Relaxed point defects in In3GaSb4 (P-43m)

Each is one defect in a periodic cell, named by the atoms that it adds and removes. Nearby atoms may have rearranged, and its site needn't be the most stable one. Unless it was free, the lattice is the bulk crystal's, which may come from another functional.

One Ga vacancy (Ga7In24Sb32), relaxed in r2SCAN+rVV10:
63
Lattice="12.8353 0 0 0 12.8353 0 12.8353 12.8353 12.8353" pbc="T T T"
Ga 6.418 0 0
Ga 0 6.418 0
Ga 6.418 6.418 0
In 3.137 3.137 0.079
In 9.699 9.699 0.079
Sb 1.362 1.362 1.362
Sb 11.474 11.474 1.362
Sb 7.997 1.538 1.538
Sb 11.298 4.838 1.538
Sb 4.86 4.86 1.542
Sb 1.538 7.997 1.538
Sb 7.976 7.976 1.542
Sb 4.838 11.298 1.538
In 12.915 3.137 3.137
In 12.756 9.699 3.137
In 9.699 12.756 3.137
In 3.137 12.915 3.137
In 6.425 3.195 3.195
In 3.195 6.425 3.195
In 9.64 6.41 3.195
In 6.41 9.64 3.195
Sb 14.373 11.298 4.838
Sb 11.298 14.373 4.838
Sb 7.967 4.868 4.868
Sb 14.377 4.86 4.86
Sb 4.868 7.967 4.868
Sb 11.293 7.976 4.86
Sb 7.976 11.293 4.86
Sb 4.86 14.377 4.86
Ga 6.418 6.418 6.418
Ga 12.835 6.418 6.418
In 9.64 9.64 6.425
In 16.031 9.64 6.41
Ga 6.418 12.835 6.418
Ga 12.835 12.835 6.418
In 9.64 16.031 6.41
In 16.031 16.031 6.425
Sb 7.967 7.967 7.967
Sb 14.377 7.976 7.976
Sb 11.298 11.298 7.997
Sb 17.695 11.293 7.976
Sb 7.976 14.377 7.976
Sb 14.373 14.373 7.997
Sb 11.293 17.695 7.976
Sb 17.704 17.704 7.967
In 19.26 9.64 9.64
In 19.246 16.031 9.64
In 16.031 19.246 9.64
In 9.64 19.26 9.64
In 12.915 9.699 9.699
In 15.972 12.756 9.699
In 9.699 12.915 9.699
In 12.756 15.972 9.699
Sb 20.832 11.298 11.298
Sb 17.674 14.373 11.298
Sb 14.373 17.674 11.298
Sb 20.811 17.695 11.293
Sb 11.298 20.832 11.298
Sb 17.695 20.811 11.293
Sb 14.197 11.474 11.474
Sb 11.474 14.197 11.474
In 22.534 15.972 12.756
In 15.972 22.534 12.756

One interstitial H atom (Ga6HIn18Sb24, charge -1), loosely relaxed in r2SCAN+rVV10:
49
Lattice="6.4177 -6.4177 6.4177 6.4177 -6.4177 -6.4177 6.4177 12.8353 0" pbc="T T T"
Sb 7.807 -5.009 -5.013
Sb 11.279 4.855 -4.741
In 9.582 -6.239 -3.245
In 6.588 -3.243 -3.231
In 12.883 -3.177 -3.176
In 9.646 0.046 -3.177
In 6.456 3.229 -3.16
In 9.645 6.501 -3.155
In 12.915 3.227 -3.143
Sb 11.276 -11.17 -1.568
Sb 1.665 -1.562 -1.573
Sb 8.045 -7.905 -1.526
Sb 4.927 -4.793 -1.521
Sb 11.318 -4.833 -1.525
Sb 8.004 -1.518 -1.512
Sb 14.448 -1.527 -1.53
Sb 4.877 1.626 -1.477
Sb 11.317 1.582 -1.508
Sb 8.003 4.908 -1.509
Ga 6.426 -6.411 -0.004
Ga 12.832 -6.428 0.01
In 9.668 -3.174 0.04
Ga 6.418 0.014 0.008
Ga 12.854 -0.025 -0.012
Ga 6.387 6.424 -0.003
In 9.658 -9.563 0.071
In 3.268 -3.174 0.072
In 16.06 -3.197 0.09
In 9.669 3.253 0.052
In 3.16 3.177 0.173
Sb 14.403 1.532 1.516
Sb 7.941 7.989 1.52
Sb 11.351 -7.947 1.632
Sb 14.36 -4.879 1.572
Sb 7.98 -4.846 1.556
Sb 4.888 -1.474 1.626
Sb 11.322 -1.519 1.6
Sb 7.98 1.566 1.557
Sb 4.884 4.889 1.598
Sb 11.333 4.909 1.596
In 9.684 -6.335 3.224
In 6.491 -3.14 3.23
In 9.648 0.047 3.241
In 12.923 3.208 3.211
In 9.634 6.511 3.201
Sb 8.042 -1.525 4.93
Sb 11.309 1.596 4.892
H 11.275 4.865 4.887
Ga 12.195 5.774 5.777

One interstitial H atom (Ga6HIn18Sb24, atomic moments summing to 0.5 μB), loosely relaxed in r2SCAN+rVV10:
49
Lattice="6.4177 -6.4177 6.4177 6.4177 -6.4177 -6.4177 6.4177 12.8353 0" pbc="T T T"
H 7.22 -5.619 -5.638
Sb 11.237 4.809 -4.905
Sb 8.348 -4.469 -4.457
In 12.804 -3.205 -3.205
In 9.648 -0.016 -3.192
In 12.818 3.2 -3.232
In 9.624 6.4 -3.244
In 9.722 -6.473 -3.103
In 6.343 -3.107 -3.101
Sb 14.366 -1.565 -1.557
Sb 4.861 1.524 -1.554
Sb 7.96 4.876 -1.565
Sb 14.353 4.865 -1.551
Sb 11.35 -4.888 -1.48
Sb 7.955 -1.487 -1.491
Sb 11.301 1.541 -1.54
Sb 11.271 7.94 -1.547
In 3.296 3.297 -0.052
In 15.998 -3.261 -0.021
In 3.204 -3.195 -0.027
In 9.618 -3.217 -0.022
Ga 12.832 -0.03 -0.007
Ga 6.425 0.051 0.047
In 9.622 3.212 -0.026
In 16.016 3.181 -0.029
Ga 12.82 6.41 0.009
Ga 6.435 6.455 -0.034
Ga 12.875 -6.433 0.056
Sb 11.265 -7.984 1.523
Sb 7.957 -4.868 1.533
Sb 11.277 -1.565 1.54
Sb 4.869 -1.541 1.534
Sb 14.373 1.515 1.519
Sb 4.921 4.927 1.532
Sb 11.271 4.86 1.54
Sb 7.953 7.994 1.506
Sb 14.392 -4.895 1.592
Sb 7.965 1.59 1.566
In 9.608 -6.427 3.182
In 6.396 -3.225 3.192
In 12.821 -3.216 3.211
In 9.6 -0.02 3.186
In 12.809 3.155 3.162
In 9.561 6.401 3.154
Sb 11.262 1.526 4.846
Sb 14.366 4.81 4.791
Sb 11.215 7.951 4.792
Sb 7.94 -1.559 4.863
Ga 12.684 6.268 6.24

One interstitial H atom (Ga12HIn36Sb48, charge +1), relaxed in r2SCAN+rVV10:
97
Lattice="6.4177 12.8353 6.4177 6.4177 6.4177 -12.8353 -6.4177 12.8353 -6.4177" pbc="T T T"
Sb 1.534 17.697 -14.369
In 3.186 9.63 -12.818
Ga 0.008 12.833 -12.832
In 3.22 16.041 -12.827
In -3.199 16.053 -12.841
Ga 0.003 19.25 -12.821
In 3.211 22.462 -12.821
Sb 4.854 11.311 -11.299
Sb 1.546 14.392 -11.296
Sb -1.55 17.714 -11.286
Sb 4.87 17.715 -11.286
Sb 1.543 20.805 -11.29
Sb 4.869 24.135 -11.282
In -3.206 12.866 -9.652
In 3.182 6.448 -9.625
In -0.005 9.634 -9.617
In 3.203 12.854 -9.622
In 0.01 16.05 -9.631
In 6.411 16.04 -9.625
In 3.213 19.261 -9.625
In 6.416 22.464 -9.621
In 3.21 25.679 -9.62
In 6.436 28.852 -9.621
In 6.345 9.73 -9.524
Sb 1.55 11.296 -7.97
Sb -1.528 14.375 -7.975
Sb 4.875 14.384 -7.958
Sb 1.555 17.712 -7.97
Sb 7.958 17.708 -7.97
Sb 4.876 20.805 -7.964
Sb 1.547 24.129 -7.97
Sb 7.964 24.133 -7.969
Sb 4.875 27.22 -7.957
Sb 4.86 7.957 -7.949
Sb 7.981 11.339 -7.922
In -3.105 16.149 -6.491
Ga 0.003 6.415 -6.409
In -3.201 9.599 -6.399
In 3.204 9.632 -6.41
Ga 0.016 12.832 -6.414
Ga 6.409 12.849 -6.385
In 3.213 16.045 -6.421
In 9.594 16.013 -6.429
Ga 6.41 19.24 -6.421
Ga 0.033 19.267 -6.425
In 3.226 22.478 -6.424
H -5.639 13.684 -5.64
Sb 1.542 7.973 -4.874
Sb -1.529 11.276 -4.884
Sb 4.865 11.293 -4.864
Sb 1.55 14.388 -4.877
Sb 4.866 17.711 -4.871
Sb -1.503 17.757 -4.854
Sb 1.572 20.81 -4.889
Sb 7.937 20.806 -4.878
Sb 4.877 24.139 -4.868
Sb 7.947 14.392 -4.848
Sb 11.235 17.662 -4.836
Sb -4.587 14.676 -4.59
In -3.199 6.417 -3.199
In 3.215 6.436 -3.214
In 0.011 9.621 -3.198
In 6.416 9.626 -3.206
In 3.21 12.842 -3.205
In 0.017 16.044 -3.207
In 6.411 16.059 -3.192
In 3.216 19.262 -3.207
In -0.009 22.431 -3.24
In -3.118 12.756 -3.121
Sb 1.537 4.893 -1.566
Sb 1.583 24.081 -1.599
Sb -1.543 7.969 -1.544
Sb 4.88 7.966 -1.544
Sb 1.551 11.297 -1.548
Sb -1.513 14.401 -1.515
Sb 4.872 14.386 -1.543
Sb 1.554 17.718 -1.55
Sb 7.966 17.721 -1.543
Sb -1.54 20.803 -1.541
Sb 4.88 20.802 -1.544
Ga 0.005 6.422 0.005
In 3.213 9.623 -0.007
Ga 0.017 12.821 0.016
Ga 6.414 12.822 -0.007
In 3.215 16.047 -0.003
Ga -0.001 19.238 0
Sb 1.544 7.975 1.542
Sb 4.868 11.29 1.541
Sb 1.537 14.403 1.535
Sb 7.96 14.389 1.518
Sb 4.868 17.715 1.546
Sb 1.546 20.784 1.544
In 3.209 6.438 3.209
In 3.176 12.823 3.176
In 6.436 16.046 3.186
Sb 4.819 14.417 4.819
Ga 6.153 12.565 6.155

One interstitial Li atom (Ga12In36LiSb48, charge +1), relaxed in r2SCAN+rVV10:
97
Lattice="6.4177 12.8353 6.4177 6.4177 6.4177 -12.8353 -6.4177 12.8353 -6.4177" pbc="T T T"
Sb 1.511 20.833 -17.679
In 3.208 19.252 -16.002
Sb 4.857 14.366 -14.366
Sb 1.533 17.698 -14.381
Sb 4.869 27.21 -14.36
Ga 6.425 12.829 -12.824
In 3.215 16.049 -12.826
Ga 0.008 19.249 -12.825
Ga 6.421 19.247 -12.82
In 3.213 22.454 -12.827
Ga 6.42 25.652 -12.827
Sb 4.854 11.295 -11.3
Sb 1.551 14.367 -11.301
Sb 7.961 14.388 -11.288
Sb -1.572 17.717 -11.304
Sb 4.872 17.71 -11.28
Sb 1.544 20.805 -11.288
Sb 4.866 24.124 -11.285
Sb 7.952 27.212 -11.282
In 0.051 16.093 -9.675
In 6.373 9.675 -9.571
In 3.216 12.843 -9.611
In 9.625 12.842 -9.625
In 6.419 16.041 -9.62
In 3.213 19.26 -9.627
In 9.615 19.253 -9.623
In 0.002 22.458 -9.623
In 6.412 22.454 -9.625
In 3.206 25.666 -9.626
In 6.409 28.864 -9.619
Sb 4.865 7.947 -7.957
Sb 1.548 11.284 -7.972
Sb -1.51 14.411 -7.995
Sb 4.881 14.384 -7.956
Sb 1.56 17.715 -7.951
Sb 7.963 17.708 -7.966
Sb 4.878 20.794 -7.96
Sb 1.547 24.124 -7.971
Sb 7.961 24.12 -7.972
Sb 4.868 27.206 -7.962
Sb 7.98 11.305 -7.948
In 3.219 9.632 -6.411
Li -3.209 12.841 -6.439
Ga 0.031 12.828 -6.408
Ga 6.418 12.834 -6.403
In 3.221 16.039 -6.412
In 9.617 16.041 -6.415
In -3.203 16.085 -6.418
Ga 0.002 19.249 -6.414
Ga 6.42 19.241 -6.414
Ga 12.801 19.246 -6.413
In 3.213 22.457 -6.432
In 9.618 22.453 -6.419
Ga 6.418 25.656 -6.422
In 3.205 28.865 -6.427
Sb 1.553 7.958 -4.889
Sb 4.873 11.294 -4.863
Sb 1.546 14.394 -4.864
Sb 7.961 14.385 -4.867
Sb -1.536 17.714 -4.856
Sb 4.871 17.709 -4.867
Sb 11.282 17.699 -4.86
Sb 1.566 20.791 -4.884
Sb 7.958 20.799 -4.878
Sb 4.878 24.112 -4.876
Sb -1.516 11.254 -4.833
In -0.051 22.403 -3.26
In 3.207 25.666 -3.251
In 3.213 6.425 -3.198
In 0.052 9.571 -3.151
In 3.219 12.841 -3.205
In 0.005 16.042 -3.195
In 6.415 16.038 -3.205
In 3.211 19.243 -3.202
In 9.616 19.252 -3.21
In 6.423 22.451 -3.207
Sb 1.533 4.876 -1.56
Sb 4.885 20.789 -1.55
Sb 1.508 24.09 -1.58
Sb 4.879 7.967 -1.542
Sb 1.558 11.307 -1.539
Sb -1.533 14.386 -1.537
Sb 4.877 14.384 -1.54
Sb 1.549 17.708 -1.544
Sb 7.962 17.705 -1.549
In 3.212 9.615 0.003
Ga 6.421 12.822 -0.005
In 3.209 16.037 -0.001
Ga 6.417 19.233 0.006
In 3.21 22.413 0
Sb 4.858 11.305 1.543
Sb 1.544 14.392 1.545
Sb 7.947 14.389 1.538
Sb 4.862 17.703 1.546
In 6.409 16.039 3.207
In 3.207 19.242 3.208
Sb 4.865 14.387 4.863

One interstitial Na atom (Ga12In36NaSb48, charge +1), relaxed in r2SCAN+rVV10:
97
Lattice="6.4177 12.8353 6.4177 6.4177 6.4177 -12.8353 -6.4177 12.8353 -6.4177" pbc="T T T"
In 3.097 19.137 -15.942
Sb 4.859 14.392 -14.385
Sb 1.462 17.642 -14.305
Ga 6.394 12.86 -12.818
In 3.219 16.022 -12.798
Ga -0.031 19.266 -12.799
In 3.205 22.462 -12.847
Ga 6.394 25.693 -12.808
Sb 4.869 11.281 -11.301
Sb 1.533 14.368 -11.283
Sb -1.573 17.703 -11.283
Sb 4.869 17.718 -11.288
Sb 1.548 20.806 -11.295
Sb 7.953 20.807 -11.293
Sb 4.862 24.119 -11.291
Sb 7.958 27.232 -11.28
In 6.425 9.627 -9.627
In 3.238 12.851 -9.638
In 6.423 16.043 -9.63
In 0.011 16.055 -9.631
In 3.211 19.262 -9.626
In -0.001 22.456 -9.625
In 6.412 22.458 -9.626
In 3.193 25.661 -9.633
In 9.615 25.67 -9.62
In 6.37 28.854 -9.634
Sb 4.877 7.956 -7.978
Sb 1.592 11.257 -8.014
Sb 7.963 11.294 -7.974
Sb -1.561 14.385 -7.997
Sb 4.884 14.386 -7.962
Sb 1.55 17.717 -7.974
Sb 7.967 17.708 -7.975
Sb 4.874 20.8 -7.964
Sb 11.285 20.796 -7.965
Sb 1.54 24.121 -7.971
Sb 7.957 24.123 -7.971
Sb 4.852 27.197 -7.96
Ga 0.062 12.768 -6.483
In -3.315 16.15 -6.547
In 3.239 9.617 -6.413
Ga 6.429 12.831 -6.418
In 9.625 16.039 -6.428
In 3.224 16.057 -6.437
Ga 0.003 19.242 -6.42
Ga 6.422 19.243 -6.429
In 3.203 22.452 -6.428
In 9.623 22.457 -6.43
Ga 6.414 25.655 -6.42
Sb 1.536 7.985 -4.894
Sb -1.561 11.267 -4.866
Sb 4.877 11.297 -4.873
Sb -4.866 14.384 -4.886
Sb 1.573 14.394 -4.871
Sb 7.964 14.39 -4.88
Sb -1.551 17.699 -4.876
Sb 4.877 17.709 -4.876
Sb 11.278 17.714 -4.878
Sb 1.533 20.805 -4.879
Sb 7.961 20.797 -4.89
Sb 4.86 24.124 -4.881
Na -1.607 14.451 -4.812
In 3.218 6.46 -3.229
In 0.012 9.623 -3.195
In 3.224 12.829 -3.2
In 6.422 16.041 -3.212
In 3.238 19.287 -3.235
In 9.619 19.253 -3.215
In 6.412 22.449 -3.237
In -0.009 22.459 -3.216
In 3.189 25.656 -3.228
In 0.123 16.152 -3.104
Sb 1.464 4.953 -1.629
Sb 1.55 11.298 -1.553
Sb -1.543 14.381 -1.562
Sb 7.962 17.711 -1.557
Sb -1.547 20.801 -1.558
Sb 1.536 24.125 -1.561
Sb 4.874 7.968 -1.538
Sb 4.885 14.383 -1.548
Sb 1.622 17.793 -1.474
Sb 4.888 20.814 -1.545
In 3.209 9.63 -0.004
Ga 0.004 12.83 -0.004
Ga 6.415 12.818 -0.002
In 3.234 16.019 0.021
In 9.615 16.038 -0.01
Ga 6.424 19.247 -0.007
In 3.19 22.452 -0.021
Ga 0 25.659 -0.006
Sb 1.551 7.972 1.538
Sb 4.862 11.292 1.544
Sb 7.952 14.384 1.53
Sb 4.865 17.726 1.544
In 3.205 6.416 3.206
In 3.205 12.833 3.203
In 6.386 16.019 3.183

One interstitial Mg atom (Ga12In36MgSb48, charge +2), relaxed in r2SCAN+rVV10:
97
Lattice="6.4177 12.8353 6.4177 6.4177 6.4177 -12.8353 -6.4177 12.8353 -6.4177" pbc="T T T"
Sb 1.495 20.855 -17.667
In 3.207 19.263 -15.953
Sb 4.849 14.362 -14.352
Sb 1.528 17.693 -14.364
Sb 4.893 20.817 -14.354
Sb 4.866 27.208 -14.343
Ga 6.422 12.835 -12.81
In 3.218 16.053 -12.817
Ga 6.418 19.242 -12.807
Ga 0.004 19.255 -12.825
In 3.209 22.453 -12.813
Ga 6.419 25.643 -12.817
Sb 4.846 11.303 -11.297
Sb 1.552 14.364 -11.302
Sb 7.956 14.398 -11.283
Sb -1.584 17.731 -11.308
Sb 4.87 17.71 -11.272
Sb 1.538 20.8 -11.286
Sb 7.96 20.803 -11.282
Sb 4.864 24.122 -11.277
Sb 7.933 27.201 -11.257
In 0.085 16.14 -9.722
In 0.003 9.615 -9.599
In 3.217 12.854 -9.606
In 9.621 12.856 -9.624
In 6.418 16.049 -9.607
In 3.213 19.265 -9.622
In 9.604 19.252 -9.606
In 0.002 22.456 -9.62
In 6.414 22.453 -9.619
In 3.203 25.669 -9.623
In 9.628 25.654 -9.618
In 6.4 28.862 -9.597
In 6.336 9.721 -9.529
Sb 4.862 7.95 -7.955
Sb 1.558 11.29 -7.966
Sb -1.492 14.435 -8.008
Sb 4.883 14.383 -7.952
Sb 4.875 20.798 -7.957
Sb 1.543 24.126 -7.966
Sb 7.959 24.121 -7.965
Sb 7.991 11.313 -7.939
Sb 1.562 17.715 -7.948
Sb 7.953 17.715 -7.946
Sb 11.267 20.804 -7.95
Sb 4.86 27.201 -7.946
In 3.226 9.635 -6.408
Mg -3.207 12.839 -6.423
Ga 0.067 12.835 -6.397
Ga 6.419 12.834 -6.4
In 3.226 16.038 -6.413
In 9.609 16.045 -6.406
In -3.195 16.138 -6.414
Ga -0.001 19.248 -6.42
Ga 6.407 19.249 -6.398
Ga 12.764 19.231 -6.4
In 3.21 22.462 -6.432
In 9.602 22.455 -6.4
Ga 6.418 25.654 -6.419
Sb 1.556 7.962 -4.89
Sb 4.878 11.292 -4.864
Sb 1.555 14.406 -4.852
Sb 7.957 14.384 -4.862
Sb 4.867 17.708 -4.859
Sb 1.571 20.78 -4.889
Sb 7.946 20.803 -4.863
Sb 4.887 24.101 -4.872
Sb -1.505 11.242 -4.812
Sb -1.522 17.729 -4.836
Sb 11.27 17.69 -4.838
In -0.094 22.359 -3.299
In 3.204 25.677 -3.295
In -0.019 3.199 -3.182
In 3.213 6.438 -3.194
In 3.225 12.839 -3.208
In 0.016 16.05 -3.179
In 6.412 16.035 -3.201
In 3.207 19.237 -3.192
In 9.604 19.261 -3.203
In 0.084 9.531 -3.105
Sb 1.527 4.895 -1.561
Sb 1.489 24.074 -1.596
Sb 4.875 7.971 -1.535
Sb 1.556 11.318 -1.537
Sb 4.873 14.382 -1.537
Sb 1.558 17.707 -1.52
Sb 7.957 17.705 -1.547
Sb 4.891 20.772 -1.538
In 3.205 9.62 0.004
Ga 6.416 12.818 -0.006
In 3.218 16.028 0.019
In 9.619 16.035 -0.01
Ga 6.425 19.216 0.026
In 3.196 22.367 0.009
Sb 4.848 11.316 1.547
Sb 7.927 14.406 1.536
Sb 4.867 17.701 1.562

One interstitial S atom (Ga6In18SSb24, charge -2), loosely relaxed in r2SCAN+rVV10:
49
Lattice="6.4177 -6.4177 6.4177 6.4177 -6.4177 -6.4177 6.4177 12.8353 0" pbc="T T T"
Sb 7.737 -5.163 -5.136
Sb 11.141 4.766 -4.922
Sb 8.026 1.499 -4.687
S 10.054 -3.633 -3.609
In 9.728 -6.196 -3.256
In 6.564 -3.433 -3.258
In 12.596 -3.288 -3.291
In 9.861 -0.071 -3.254
In 6.393 3.241 -3.161
In 12.834 3.307 -3.18
In 9.663 6.444 -3.225
Sb 7.993 -7.809 -1.575
Sb 8.139 -1.682 -1.645
Sb 14.205 -1.59 -1.6
Sb 7.953 4.974 -1.562
Sb 4.874 -4.844 -1.513
Sb 4.929 1.495 -1.484
Sb 11.311 1.606 -1.504
Sb 11.588 -5.174 -1.269
Ga 6.487 6.764 -0.171
In 9.797 -3.372 -0.063
Ga 6.584 -0.115 -0.108
In 9.608 -9.552 -0.044
Ga 6.407 -6.366 0.04
In 15.858 -3.273 -0.045
In 3.277 -3.065 0.005
Ga 12.805 0.006 0.042
In 9.562 3.244 0.001
In 3.327 3.091 0.227
Ga 12.964 -6.631 0.347
Sb 5.127 5.133 1.277
Sb 7.926 1.525 1.539
Sb 14.415 1.559 1.508
Sb 11.228 4.929 1.523
Sb 7.994 8.142 1.508
Sb 7.986 -4.828 1.575
Sb 4.972 -1.46 1.559
Sb 11.235 -1.548 1.576
Sb 11.281 -8.129 1.731
In 12.834 3.257 3.075
In 9.621 -6.403 3.246
In 9.451 6.399 3.151
In 6.44 -3.177 3.272
In 9.535 -0.042 3.269
Sb 11.217 1.693 4.721
Sb 14.315 4.857 4.831
Sb 11.134 7.966 4.75
Sb 8.046 -1.665 5.054
Ga 12.537 6.284 6.254

One interstitial S atom (Ga6In18SSb24), loosely relaxed in r2SCAN+rVV10:
49
Lattice="6.4177 -6.4177 6.4177 6.4177 -6.4177 -6.4177 6.4177 12.8353 0" pbc="T T T"
Sb 11.082 4.63 -5.01
Sb 7.975 1.462 -4.771
S 6.598 -5.739 -4.653
Sb 8.527 -4.287 -4.35
In 12.823 3.275 -3.276
In 9.73 6.411 -3.296
In 12.815 -3.134 -3.185
In 9.733 -0.007 -3.166
In 6.462 3.243 -3.204
In 9.857 -6.402 -3.074
In 6.442 -2.958 -2.995
Sb 7.984 -7.911 -1.615
Sb 4.925 -4.857 -1.569
Sb 14.387 -1.502 -1.568
Sb 4.921 1.526 -1.585
Sb 8.019 4.926 -1.581
Sb 11.372 1.578 -1.545
Sb 11.458 -4.855 -1.414
Sb 8.034 -1.363 -1.371
In 3.274 3.289 -0.191
In 15.86 -3.404 -0.121
In 9.645 3.22 -0.056
In 16.013 3.174 -0.087
Ga 6.451 -6.405 -0.011
In 9.656 -3.219 -0.011
Ga 12.87 0.014 0.021
Ga 6.452 6.442 -0.03
In 9.641 9.601 -0.022
Ga 12.894 -6.47 0.118
Ga 6.449 0.138 0.119
Sb 11.29 -8.053 1.517
Sb 8.004 -4.872 1.537
Sb 11.32 -1.559 1.529
Sb 4.878 -1.521 1.508
Sb 14.416 1.55 1.545
Sb 4.889 4.891 1.484
Sb 11.315 4.862 1.503
Sb 7.95 7.994 1.524
Sb 8 1.665 1.611
In 6.42 -3.205 3.149
In 9.614 6.412 3.109
In 9.668 -6.445 3.162
In 9.647 -0.005 3.156
In 12.85 3.208 3.182
Sb 11.248 7.962 4.747
Sb 8.002 -7.986 4.83
Sb 7.929 -1.508 4.817
Sb 11.301 1.521 4.824
Ga 12.557 6.154 6.19

One interstitial S atom (Ga6In18SSb24, charge +2), loosely relaxed in r2SCAN+rVV10:
49
Lattice="6.4177 -6.4177 6.4177 6.4177 -6.4177 -6.4177 6.4177 12.8353 0" pbc="T T T"
Ga 6.301 -6.286 -6.189
Sb 11.242 4.854 -4.768
Sb 7.914 -4.82 -4.688
In 9.638 -6.426 -3.161
In 9.634 0.012 -3.171
In 9.506 6.348 -3.159
In 12.82 -3.163 -3.134
In 12.799 3.188 -3.134
In 6.328 -3.152 -3.046
S 3.695 -0.577 -1.691
Sb 11.269 -4.844 -1.519
Sb 7.92 -1.458 -1.499
Sb 14.381 -1.541 -1.474
Sb 11.255 1.545 -1.48
Sb 17.693 1.493 -1.527
Sb 7.839 4.777 -1.51
Sb 14.353 4.89 -1.532
Sb 11.141 7.961 -1.533
Sb 4.884 1.609 -1.198
Sb 7.832 11.254 -1.164
Ga 12.967 -6.362 -0.137
In 15.986 3.151 -0.068
Ga 12.75 6.435 -0.062
In 16.035 -3.192 0.049
In 9.594 -3.148 -0.025
Ga 12.84 0.025 0.032
In 9.585 3.2 0.032
Ga 6.393 6.414 0.03
Ga 6.517 0 0.232
In 3.054 3.297 0.169
In 9.601 9.498 0.222
Sb 11.553 -8.147 1.248
Sb 7.77 -4.726 1.463
Sb 11.297 -1.554 1.539
Sb 11.271 4.89 1.521
Sb 14.402 -4.904 1.557
Sb 4.876 -1.58 1.639
Sb 14.386 1.559 1.587
Sb 4.868 4.885 1.591
Sb 8.02 1.599 1.705
Sb 7.9 7.865 1.684
In 9.729 -6.426 2.3
In 12.751 -3.316 3.157
In 9.812 0.09 3.22
In 12.904 3.329 3.164
In 9.632 6.337 3.254
In 6.403 -3.163 3.379
Sb 8.108 -1.481 4.806
Sb 11.399 1.675 4.925

One interstitial S atom (Ga6In18SSb24, charge -1, atomic moments summing to 0.5 μB), loosely relaxed in r2SCAN+rVV10:
49
Lattice="6.4177 -6.4177 6.4177 6.4177 -6.4177 -6.4177 6.4177 12.8353 0" pbc="T T T"
Sb 7.755 -5.146 -5.067
Sb 11.171 4.827 -4.924
Sb 8.01 1.488 -4.733
S 10.181 -3.728 -3.649
In 9.746 -6.268 -3.213
In 6.528 -3.398 -3.235
In 12.715 -3.307 -3.248
In 9.83 -0.047 -3.24
In 6.407 3.225 -3.178
In 12.824 3.305 -3.208
In 9.65 6.457 -3.221
Sb 7.973 -7.832 -1.57
Sb 8.126 -1.671 -1.64
Sb 14.249 -1.563 -1.578
Sb 7.953 4.952 -1.573
Sb 4.851 -4.831 -1.508
Sb 4.933 1.494 -1.503
Sb 11.303 1.622 -1.515
Sb 11.552 -5.092 -1.241
Ga 6.43 6.707 -0.222
Ga 6.556 -0.117 -0.102
In 9.593 -9.561 -0.041
Ga 6.393 -6.36 0.024
In 9.751 -3.321 -0.004
In 15.893 -3.244 -0.02
In 3.227 -3.093 0.023
Ga 12.801 0.022 0.025
In 9.566 3.247 0.008
In 3.331 3.072 0.209
Ga 12.966 -6.656 0.305
Sb 5.13 5.097 1.354
Sb 7.941 1.498 1.526
Sb 14.399 1.563 1.511
Sb 11.234 4.931 1.52
Sb 7.932 8.086 1.492
Sb 7.98 -4.851 1.576
Sb 4.957 -1.484 1.558
Sb 11.261 -1.536 1.579
Sb 11.274 -8.114 1.7
In 12.839 3.271 3.085
In 9.464 6.41 3.136
In 9.625 -6.412 3.245
In 6.447 -3.19 3.256
In 9.561 -0.04 3.26
Sb 11.203 1.71 4.716
Sb 11.124 7.993 4.737
Sb 14.317 4.873 4.839
Sb 8.051 -1.663 5.032
Ga 12.562 6.348 6.234
